Relaxed surfaces of CeMgZr3N6 (P21/m)

Miller indices refer to the conventional cell with roughly a = 6.5 Å, b = 16.1 Å, c = 5.6 Å, beta = 106.9°. A slab's termination, or an adsorbate's site, needn't be the most stable one. Unless it was free, the lattice is the bulk crystal's, which may come from another functional.

A (10-1) slab (12 Ce, 12 Mg, 72 N and 36 Zr atoms), relaxed in r2SCAN with the first 58 atoms held:
132
Lattice="7.1816 0 0 0 16.1927 0 0 0 30.1839" pbc="T T F"
N 0.674 1.396 11.975
N 0.674 6.701 11.975
Zr 5.779 2.124 12.206
Zr 5.779 5.973 12.206
N 3.644 2.625 12.446
N 3.644 5.472 12.446
N 1.367 12.145 12.542
Ce 6.279 12.145 12.609
Ce 1.626 4.048 12.758
N 6.513 4.048 12.89
N 4.236 10.678 12.967
N 4.236 13.611 12.967
Zr 2.059 10.22 13.169
Zr 2.059 14.069 13.169
N 0.004 9.432 13.495
N 0.004 14.857 13.495
Zr 4.964 8.821 13.676
Zr 4.964 15.468 13.676
N 2.862 0 13.884
N 2.862 8.096 13.884
Zr 0.761 0.724 14.092
Zr 0.761 7.372 14.092
N 5.72 1.335 14.272
N 5.72 6.761 14.272
Zr 3.666 2.124 14.599
Zr 3.666 5.973 14.599
N 1.488 2.581 14.8
N 1.488 5.515 14.8
N 6.393 12.145 14.877
Ce 4.099 12.145 15.009
N 4.358 4.048 15.226
Ce 6.627 4.048 15.158
N 2.081 10.721 15.321
N 2.081 13.568 15.321
Zr 7.128 10.22 15.561
Zr 7.128 14.069 15.561
N 5.05 9.492 15.792
N 5.05 14.797 15.792
Mg 2.844 8.831 16.028
Mg 2.844 15.459 16.028
N 0.703 0 16.26
N 0.703 8.096 16.26
Mg 5.743 0.734 16.492
Mg 5.743 7.362 16.492
N 3.537 1.396 16.727
N 3.537 6.701 16.727
Zr 1.459 2.124 16.958
Zr 1.459 5.973 16.958
N 6.506 2.625 17.198
N 6.506 5.472 17.198
N 4.229 12.145 17.294
Ce 1.96 12.145 17.361
Ce 4.489 4.048 17.51
N 2.194 4.048 17.642
N 7.099 10.678 17.719
N 7.099 13.611 17.719
Zr 4.921 10.22 17.921
Zr 4.921 14.069 17.921
N 5.581 12.145 7.762
Ce 3.459 12.145 7.885
N 1.327 10.673 8.341
N 1.327 13.616 8.341
Zr 6.392 10.252 8.519
Zr 6.392 14.037 8.519
N 4.273 9.448 8.772
N 4.273 14.842 8.772
N 7.156 0.024 9.115
N 7.156 8.072 9.115
Zr 2.076 8.858 9.052
Zr 2.076 15.431 9.052
Zr 4.972 0.661 9.504
Zr 4.972 7.435 9.504
N 2.821 1.286 9.555
N 2.821 6.81 9.555
Zr 0.787 2.042 9.966
Zr 0.787 6.055 9.966
N 5.775 2.507 10.085
N 5.775 5.59 10.085
N 3.552 12.145 10.085
Ce 1.245 12.145 10.213
N 1.55 4.048 10.307
Ce 3.874 4.048 10.326
N 6.358 10.709 10.507
N 6.358 13.58 10.507
Zr 4.244 10.272 10.823
Zr 4.244 14.018 10.823
N 2.151 9.496 11.026
N 2.151 14.793 11.026
Mg 7.147 8.86 11.304
Mg 7.147 15.429 11.304
N 5.011 8.113 11.463
N 5.011 16.176 11.463
Mg 2.869 0.757 11.778
Mg 2.869 7.339 11.778
N 2.854 9.49 18.284
N 2.854 14.799 18.284
Zr 0.635 8.829 18.471
Zr 0.635 15.46 18.471
N 5.716 0.007 18.575
N 5.716 8.089 18.575
Zr 3.632 0.734 18.866
Zr 3.632 7.363 18.866
N 1.413 1.325 18.967
N 1.413 6.771 18.967
Zr 6.552 2.137 19.388
Zr 6.552 5.959 19.388
N 4.381 2.574 19.601
N 4.381 5.522 19.601
N 2.017 12.145 19.788
N 0.01 4.048 20.033
Ce 2.334 4.048 19.986
N 5.027 10.651 20.005
Ce 6.769 12.145 19.952
N 5.027 13.638 20.005
Zr 2.816 10.153 20.296
Zr 2.816 14.136 20.296
N 0.815 9.408 20.488
N 0.815 14.881 20.488
Mg 5.772 8.741 20.699
Mg 5.772 15.549 20.699
N 3.593 0.012 20.919
N 3.593 8.084 20.919
Mg 1.422 0.743 21.162
Mg 1.422 7.354 21.162
N 6.402 1.42 21.381
N 6.402 6.676 21.381
Zr 4.357 2.092 21.662
Zr 4.357 6.004 21.662
N 2.217 2.629 21.75
N 2.217 5.467 21.75
Ce 0.055 4.048 22.236
N 5.111 4.048 22.357

A (10-1) slab (12 Ce, 12 Mg, 72 N and 36 Zr atoms), relaxed in r2SCAN:
132
Lattice="7.1816 0 0 0 16.1927 0 0 0 29.8354" pbc="T T F"
N 2.004 7.854 7.894
Mg 6.787 1.017 8.148
Mg 0.041 7.23 8.159
N 4.808 1.352 8.253
Zr 2.95 6.126 8.438
N 5.134 6.482 8.355
Zr 2.977 2.301 8.514
N 0.842 2.473 8.598
Ce 6.105 4.339 8.772
N 0.768 5.427 8.835
N 5.56 12.183 8.793
N 3.733 4.084 9.021
Ce 3.451 12.285 8.992
N 1.371 13.593 9.392
N 1.306 10.786 9.458
Zr 2.138 8.894 9.642
Zr 6.385 10.355 9.618
Zr 6.409 13.965 9.616
N 4.334 9.491 9.831
N 4.217 14.735 9.858
N 7.106 16.112 9.955
N 7.159 8.18 10.098
Zr 2.073 15.342 10.125
Zr 4.958 0.656 10.257
Zr 5.121 7.43 10.269
N 2.852 1.357 10.421
N 2.912 6.767 10.449
Zr 0.753 2.163 10.773
Zr 0.874 5.977 10.88
N 5.802 2.532 11.019
N 5.863 5.506 11.03
N 3.56 12.14 11.183
Ce 3.878 4.053 11.33
N 1.557 4.023 11.441
Ce 1.291 12.073 11.367
N 6.389 10.744 11.625
N 6.367 13.585 11.602
Zr 4.196 10.168 11.866
Zr 4.278 14.058 11.934
N 2.135 14.817 12.096
N 2.183 9.524 12.172
Mg 0.032 8.839 12.268
Mg 7.122 15.46 12.366
N 5.037 8.109 12.559
N 4.998 16.155 12.554
Mg 2.91 7.399 12.727
Mg 2.84 0.736 12.776
N 0.669 1.343 12.921
N 0.701 6.739 12.966
Zr 5.77 2.075 13.153
Zr 5.807 5.998 13.161
N 3.635 2.622 13.39
N 3.682 5.483 13.415
Ce 1.67 3.985 13.71
N 1.356 12.132 13.675
Ce 6.282 12.089 13.755
N 6.531 4.027 13.853
N 4.257 10.675 14.067
N 4.203 13.601 14.063
Zr 2.062 10.196 14.235
Zr 2.039 14.051 14.319
N -0.001 9.44 14.567
N 7.159 14.837 14.558
Zr 5.001 8.81 14.708
Zr 4.942 15.46 14.744
N 2.88 8.088 14.924
N 2.845 16.184 14.911
Zr 0.724 0.713 15.128
Zr 0.783 7.364 15.091
N 5.725 1.344 15.268
N 5.748 6.741 15.278
Zr 3.686 5.954 15.516
Zr 3.663 2.099 15.6
N 1.467 2.579 15.769
N 1.521 5.505 15.772
N 6.375 12.124 15.982
Ce 6.624 3.992 16.08
Ce 4.055 12.082 16.126
N 4.369 4.036 16.161
N 2.09 10.718 16.445
N 2.042 13.58 16.421
Zr 7.137 10.171 16.683
Zr 7.099 14.094 16.675
N 5.055 9.439 16.915
N 5.024 14.835 16.87
Mg 2.885 8.832 17.059
Mg 2.815 15.495 17.108
N 0.687 0.013 17.277
N 0.727 8.058 17.282
Mg 5.784 7.363 17.469
Mg 5.692 0.742 17.567
N 3.542 1.428 17.664
N 3.59 6.72 17.74
Zr 1.446 5.962 17.901
Zr 1.529 2.072 17.97
N 6.517 2.647 18.21
N 6.539 5.489 18.233
N 4.168 12.12 18.394
Ce 4.434 3.977 18.469
Ce 1.846 12.149 18.505
N 2.165 4.044 18.653
N 7.104 10.628 18.817
N 7.043 13.602 18.805
Zr 4.85 14.073 18.955
Zr 4.972 10.26 19.062
N 2.872 9.454 19.415
N 2.812 14.864 19.386
Zr 0.767 8.753 19.578
Zr 0.604 15.526 19.567
N 5.748 0.083 19.737
Zr 3.652 7.245 19.711
N 5.8 8.015 19.881
N 1.391 1.395 20.005
N 1.507 6.639 19.977
Zr 3.587 0.797 20.194
Zr 6.522 2.258 20.217
Zr 6.498 5.868 20.22
N 4.419 2.689 20.377
N 4.354 5.496 20.443
Ce 2.274 4.189 20.843
N 1.991 12.18 20.815
N 0.165 4.086 21.043
N 4.956 13.523 21
Ce 6.801 12.435 21.064
N 4.883 10.569 21.237
Zr 2.748 10.397 21.321
Zr 2.775 14.222 21.397
N 0.591 14.579 21.48
N 0.917 9.448 21.583
Mg 6.119 9.113 21.687
Mg 5.683 15.327 21.677
N 3.721 15.95 21.941

A (11-1) slab (12 Ce, 12 Mg, 72 N and 36 Zr atoms), relaxed in r2SCAN with the first 52 atoms held:
132
Lattice="7.1816 0 0 -2.8624 16.8755 0 0 0 30.2248" pbc="T T F"
Zr -2.101 16.174 12.113
N -0.781 12.614 12.35
N 2.858 16.709 12.458
Zr 4.265 13.027 12.721
Zr 3.666 0.498 12.994
N 2.188 13.661 13.148
N 1.488 0.881 13.316
Mg -0.018 14.229 13.56
N 4.236 9.166 13.837
N 1.367 10.693 13.842
Zr 2.059 8.67 13.901
Ce -0.902 10.674 13.906
N 5.72 5.04 13.986
Zr 0.761 5.677 13.985
N 2.862 6.431 13.989
Zr 4.964 7.184 13.994
N 0.004 7.821 13.992
N -2.16 14.869 13.989
N 4.358 2.169 14.137
Ce 6.627 2.187 14.072
N 1.488 3.696 14.142
Zr 3.666 4.192 14.077
Mg 2.881 15.508 14.419
N 4.236 11.981 14.663
N 0.674 16.076 14.831
Zr 2.059 12.363 14.985
Zr -1.403 16.71 15.257
N 0.004 13.028 15.52
N 6.506 0.247 15.629
Zr -2.218 13.563 15.866
N 2.081 8.545 16.108
N -0.788 10.035 16.082
N 5.05 7.233 16.214
Zr -0.054 7.996 16.197
Ce 4.099 9.998 16.209
Ce 4.489 1.525 16.329
Zr 1.459 3.527 16.341
N 3.537 4.291 16.325
Mg 5.743 4.992 16.285
N 0.703 5.762 16.269
Mg 2.844 6.532 16.253
N 2.862 14.2 16.269
N 6.506 2.979 16.431
N 2.194 1.488 16.456
Zr 0.761 14.836 16.672
N 2.081 11.276 16.909
N -1.461 15.371 17.018
Zr -0.054 11.689 17.281
Zr 3.666 16.036 17.553
N 5.05 12.323 17.707
N 1.488 16.418 17.875
Mg 2.844 12.891 18.119
N 3.182 13.842 7.928
Zr 1.376 14.749 8.388
N -0.696 15.144 8.798
Mg 4.314 15.455 9.024
Ce 3.411 12.147 9.119
N -1.553 11.974 9.251
Ce 3.683 4.129 9.398
N -0.008 7.742 9.409
N 1.3 10.459 9.401
N 1.659 3.76 9.455
N 2.899 6.365 9.464
N 4.259 9.13 9.48
Zr -0.789 10.076 9.454
N 2.189 16.225 9.517
N 5.743 5.094 9.62
Zr 2.089 8.567 9.577
Zr 0.732 5.636 9.671
Zr 5.046 7.142 9.674
N 1.331 13.43 10.033
Mg -0.128 16.807 9.979
Zr -0.871 13.656 10.277
N 0.625 0.553 10.424
Zr 5.768 1.059 10.724
N 3.612 1.549 11.033
N 4.293 14.353 10.975
Zr 2.068 14.876 11.391
Ce 1.613 2.67 11.497
N -0.83 9.89 11.515
N 3.489 11.418 11.521
N 2.157 8.565 11.649
Ce 1.262 11.425 11.599
N 0.665 5.693 11.725
N 5.031 7.147 11.724
Mg -0.034 7.908 11.747
Zr 4.227 9.486 11.663
N 6.51 2.793 11.842
N 3.692 4.359 11.775
Zr 5.764 4.761 11.8
Mg 2.874 6.341 11.757
N 0.024 15.568 11.811
N 1.4 3.717 18.501
Zr 3.641 4.348 18.5
N 5.724 5.102 18.484
Zr 0.619 5.786 18.496
Zr 4.95 7.402 18.453
N -0.095 7.81 18.47
N 4.202 9.416 18.467
N 0.701 13.49 18.52
N 2.889 6.502 18.615
Ce 2.253 0.922 18.704
Zr 6.519 2.793 18.663
Ce 1.92 9.345 18.696
N 0.001 0.796 18.758
N 4.341 2.367 18.751
Mg -1.409 14.239 18.93
N -0.1 10.698 19.257
N 3.552 14.781 19.425
Zr 4.93 11.196 19.46
Zr 1.513 15.597 19.908
N 2.927 11.819 20.032
Zr 0.834 12.337 20.222
N -0.62 15.75 20.218
N 5.006 7.134 20.632
Mg 1.382 3.671 20.735
N 3.543 4.462 20.741
Mg 5.721 5.041 20.677
N 0.699 5.856 20.719
Zr 2.903 6.523 20.695
N 2.171 1.728 20.767
N 6.366 2.998 20.783
N 1.858 8.452 20.767
N -1.432 12.886 20.813
Zr 4.29 2.286 20.87
N 5.052 0.307 21.027
Ce -0.147 7.918 21
Ce 0.056 0.301 21.089
Zr 3.587 13.693 21.169
N 1.433 14.003 21.468
Zr -0.701 14.558 21.824
N 4.583 15.179 22.283

A (121) slab (16 Ce, 16 Mg, 96 N and 48 Zr atoms), relaxed in r2SCAN with the first 69 atoms held:
176
Lattice="9.6147 0 0 -1.0882 17.6804 0 0 0 29.1674" pbc="T T F"
Zr 1.653 1.873 12.136
N -0.026 17.521 12.147
N 2.127 4.096 12.195
Ce 2.866 6.994 12.341
Zr 8.54 0.14 12.604
Zr 7.025 8.972 12.621
Zr 1.612 10.495 12.632
N 7.995 12.818 12.615
N 2.627 14.161 12.612
N 6.887 15.724 12.591
N 9.115 2.427 12.675
Zr 0.076 4.715 12.746
N 4.901 8.374 12.739
N -0.467 9.717 12.735
N 3.764 11.268 12.675
Zr 5.916 12.04 12.718
Zr 0.503 13.563 12.729
N 0.641 6.811 12.759
Ce 4.662 15.541 13.009
N 6.489 0.759 13.155
Zr 6.963 2.982 13.214
N 7.554 5.014 13.203
Mg 4.298 1.166 13.725
N 2.627 16.769 13.754
N 4.885 3.434 13.856
Ce 5.514 6.288 13.95
N 1.137 12.045 14.227
N 5.326 13.409 14.22
N -0.012 15.013 14.215
N 2.176 1.715 14.3
Zr 2.761 4.022 14.327
Zr 0.076 8.24 14.291
Mg 4.318 9.76 14.286
N 6.44 10.555 14.3
Mg 8.562 11.351 14.314
Zr 3.188 12.87 14.31
Zr 0.503 17.088 14.274
N 3.276 6.098 14.386
N 7.554 7.701 14.381
N 2.127 9.065 14.374
Ce 7.365 14.822 14.651
N 7.995 17.676 14.745
N 0.637 4.341 14.846
Mg 0.055 2.264 14.876
Zr 7.004 0.448 15.387
N 7.479 2.671 15.446
N 5.326 16.096 15.398
Ce 8.217 5.569 15.592
N 2.623 14.299 15.842
N 4.852 1.002 15.926
Zr 2.761 7.547 15.872
Zr 6.963 9.07 15.883
N -0.499 9.843 15.926
N 3.731 11.393 15.866
N 7.979 12.736 15.862
Zr 3.188 16.395 15.855
Zr 5.428 3.29 15.997
N 5.993 5.386 16.009
N 0.637 6.949 15.989
N 4.885 8.292 15.986
Zr 1.653 10.615 15.969
Zr 5.855 12.138 15.98
Ce 0.399 14.116 16.26
N 1.137 17.014 16.405
Zr 2.7 1.557 16.465
N 3.29 3.589 16.453
N 7.979 15.344 17.005
Mg -1.053 17.421 16.976
N 0.622 2.009 17.107
N 6.7 10.405 8.02
Zr 8.66 11.206 8.111
N 1.011 11.941 8.066
N 5.23 1.409 8.914
Zr 5.649 3.424 8.997
N 6.26 5.522 9.015
Ce 6.807 8.44 9.008
N -0.281 9.634 9.313
N 1.147 17.278 9.33
Zr 3.136 1.494 9.442
N 3.724 3.892 9.396
Zr 1.804 10.631 9.416
Zr 5.887 11.696 9.436
Zr 0.92 13.555 9.43
N 6.917 15.539 9.369
N 8.033 12.527 9.489
Zr 4.309 6.161 9.643
N 4.826 8.183 9.556
N 3.867 11.156 9.634
N 2.77 14.357 9.574
Zr 4.804 15.091 9.614
Ce -1.015 17.21 9.597
N 1.175 2.268 10.003
Zr 1.638 4.383 10.115
N 2.212 6.401 10.144
N 8.077 0.66 10.537
Mg 8.718 2.65 10.603
N 9.206 4.844 10.625
Ce 0.22 7.754 10.699
Zr 5.966 0.832 10.779
Zr 7.109 5.47 10.949
N 5.418 13.491 10.901
Zr 7.535 14.279 10.904
N 0.024 14.798 10.926
N 4.27 16.463 10.941
N 6.424 3.177 10.951
N 7.58 7.569 11.029
N 1.169 11.977 10.979
N 2.171 9.149 11.12
Zr 4.284 9.624 11.06
N 6.391 10.46 11.076
Mg 8.607 11.205 11.113
Mg 3.326 12.819 11.075
Ce 1.908 16.261 11.246
N 3.71 1.405 11.422
N 4.888 5.771 11.588
Mg 4.334 3.683 11.701
Ce 1.298 4.83 17.303
Mg 0.01 8.34 17.434
N 7.529 0.265 17.529
Zr 5.393 6.743 17.543
N 2.177 9.122 17.518
Mg 4.305 9.945 17.504
N 6.501 10.623 17.479
N 1.035 11.981 17.46
N 5.348 13.536 17.478
Zr 5.852 15.595 17.465
Zr 8.199 2.628 17.562
N 8.646 4.692 17.638
N 7.469 7.649 17.603
Zr 8.514 11.493 17.56
N 3.301 6.308 17.665
Ce 3.117 13.391 17.847
N 3.727 16.28 17.937
Mg 5.38 0.828 18.08
N 5.997 2.88 18.131
N 1.113 14.669 18.644
Zr 1.661 16.724 18.555
N 3.238 1.235 18.757
Ce 4.009 3.961 18.95
Zr 8.13 6.275 19.026
Zr 2.477 7.71 19.035
N 0.555 6.997 19.079
N 3.707 11.245 19.128
N 1.876 3.882 19.206
N 8.02 12.919 19.199
Zr 8.49 15.054 19.18
N -0.547 17.199 19.243
N 6.032 5.552 19.306
N -0.556 10.118 19.251
Zr 1.508 10.802 19.323
N 4.839 8.425 19.399
Zr 7.043 9.388 19.433
Zr 7.955 0.05 19.543
Zr 1.131 1.923 19.504
N 6.43 15.604 19.529
Ce 5.695 12.802 19.631
N 8.552 2.124 19.659
N 3.784 13.957 20.009
Mg 4.314 16.042 20.041
N 6.057 0.571 20.321
Ce 6.631 2.875 20.482
Mg 0.049 8.428 20.52
Mg 5.816 7.023 20.616
N 7.692 7.771 20.604
N 2.138 9.188 20.594
Zr 4.176 9.966 20.577
Zr 1.767 14.362 20.63
N 6.141 10.828 20.734
N 2.28 16.482 20.661
Zr 3.789 1.039 20.813
N 1.152 12.248 20.784
N 4.613 3.006 20.891
Ce 8.766 12.417 21.145
N -0.313 14.649 21.192
Mg 0.274 16.932 21.211
N 1.83 1.248 21.313

A (010) slab (4 Ce, 4 Mg, 24 N and 12 Zr atoms), relaxed in r2SCAN with the first 16 atoms held:
44
Lattice="5.5473 0 0 -1.8417 6.1517 0 0 0 30.3494" pbc="T T F"
Zr 3.638 2.788 12.538
Zr 2.679 5.832 12.538
N -0.076 1.65 12.996
N -1.014 4.741 13.04
Ce 1.602 0.478 14.463
N 2.673 2.512 14.463
Ce 0.671 3.585 14.463
N 1.785 5.563 14.463
N -0.076 1.65 15.93
N -1.014 4.741 15.886
Zr 3.638 2.788 16.388
Zr 2.679 5.832 16.388
N 2.764 0.89 17.116
N 1.898 3.904 17.176
Zr 0.906 1.907 17.787
Mg -0.015 5.03 17.777
N 4.929 1.471 7.844
N 3.882 4.557 7.985
Zr 0.902 0.276 8.426
Zr -0.088 3.309 8.455
N 0.921 5.286 9.144
N 1.797 2.262 9.211
Mg 3.685 1.107 9.569
Zr 2.698 4.226 9.605
N 0.003 0.018 10.426
N 4.633 3.052 10.433
Zr 0.936 1.908 11.159
Mg -0.013 5.028 11.157
N 1.891 3.901 11.829
N 2.752 0.88 11.917
N 0.006 0.007 18.557
N -0.913 3.088 18.565
Mg 3.697 1.117 19.217
Zr 2.797 4.227 19.19
N 1.826 2.255 19.904
N 0.966 5.293 19.982
Zr 0.979 0.306 20.628
Zr 0.029 3.354 20.626
N 3.729 4.489 21.127
N 4.664 1.414 21.207
Ce 2.871 2.541 22.326
Ce 1.943 5.625 22.267
N 1.967 0.611 22.463
N 1.068 3.666 22.483

A (010) slab (8 Ce, 8 Mg, 48 N and 24 Zr atoms), relaxed in r2SCAN:
88
Lattice="7.1816 0 0 1.4569 9.5036 0 0 0 31.7727" pbc="T T F"
N 5.583 1.33 7.841
N 4.667 8.616 7.791
Ce 3.63 1.399 7.908
Ce 2.616 8.308 8.172
N 3.308 3.371 9.111
N 1.347 0.927 9.214
N 7.908 8.192 9.175
N 5.586 5.756 9.343
Zr 5.789 7.803 9.399
Zr 6.335 0.877 9.643
Zr 3.647 5.28 9.868
Zr 1.459 2.983 10.002
N 3.514 7.618 10.252
N 4.304 0.431 10.446
N 6.544 2.849 10.596
N 1.476 5.108 10.606
Zr 6.504 5.01 11.013
Zr 2.149 0.113 11.096
Mg 1.425 7.342 11.058
Mg 4.357 2.589 11.155
N 2.188 2.333 11.816
N 4.308 4.749 11.779
N 6.501 7.144 11.848
N 1.481 9.46 11.888
Zr 6.589 9.223 12.465
Mg 7.184 2.12 12.596
Mg 4.383 6.888 12.584
Zr 2.175 4.616 12.652
N 4.309 9.088 13.113
N 5.002 1.922 13.231
N 7.215 4.374 13.232
N 2.158 6.648 13.26
Zr 2.259 8.785 13.935
Zr 2.966 1.646 13.951
Zr 5.153 4.015 13.968
Zr 7.204 6.441 13.988
N 2.957 3.803 14.434
N 5.111 6.163 14.447
N 7.275 8.598 14.406
N 0.801 1.444 14.469
Ce 0.914 3.471 15.842
N 3.662 0.986 15.869
Ce 5.96 1.115 15.858
N 5.828 3.4 15.877
N 7.981 5.738 15.904
Ce 3.098 5.866 15.915
N 2.966 8.152 15.896
Ce 5.234 8.223 15.931
N 0.792 1.411 17.325
N 5.12 6.196 17.304
N 7.276 8.555 17.339
N 2.956 3.846 17.366
Zr 2.885 1.689 17.785
Zr 5.121 4.034 17.837
Zr 7.286 6.397 17.821
Zr 2.291 8.766 17.805
N 5.02 1.896 18.512
N 2.14 6.674 18.541
N 4.352 9.126 18.541
N 7.172 4.336 18.66
Zr 6.495 9.368 19.12
Mg 7.246 2.136 19.189
Mg 4.322 6.872 19.176
Zr 2.27 4.471 19.307
N 2.181 2.392 19.925
N 4.344 4.709 19.885
N 6.507 7.084 19.956
N 8.627 9.501 19.994
Mg 1.494 7.341 20.618
Mg 4.287 2.591 20.714
Zr 6.469 4.865 20.676
Zr 2.184 0.258 20.759
N 4.338 0.357 21.167
N 3.682 7.6 21.177
N 1.441 5.183 21.327
N 6.376 2.866 21.521
Zr 5.778 7.735 21.771
Zr 6.509 0.528 21.905
Zr 3.472 5.629 22.13
N 1.267 1.004 22.43
Zr 1.47 3.051 22.374
N 3.588 3.44 22.598
N 5.667 5.679 22.559
N 7.628 8.123 22.661
Ce 5.478 3.556 23.601
N 2.72 6.082 23.932
Ce 7.949 6.151 23.865
N 7.529 3.864 23.981
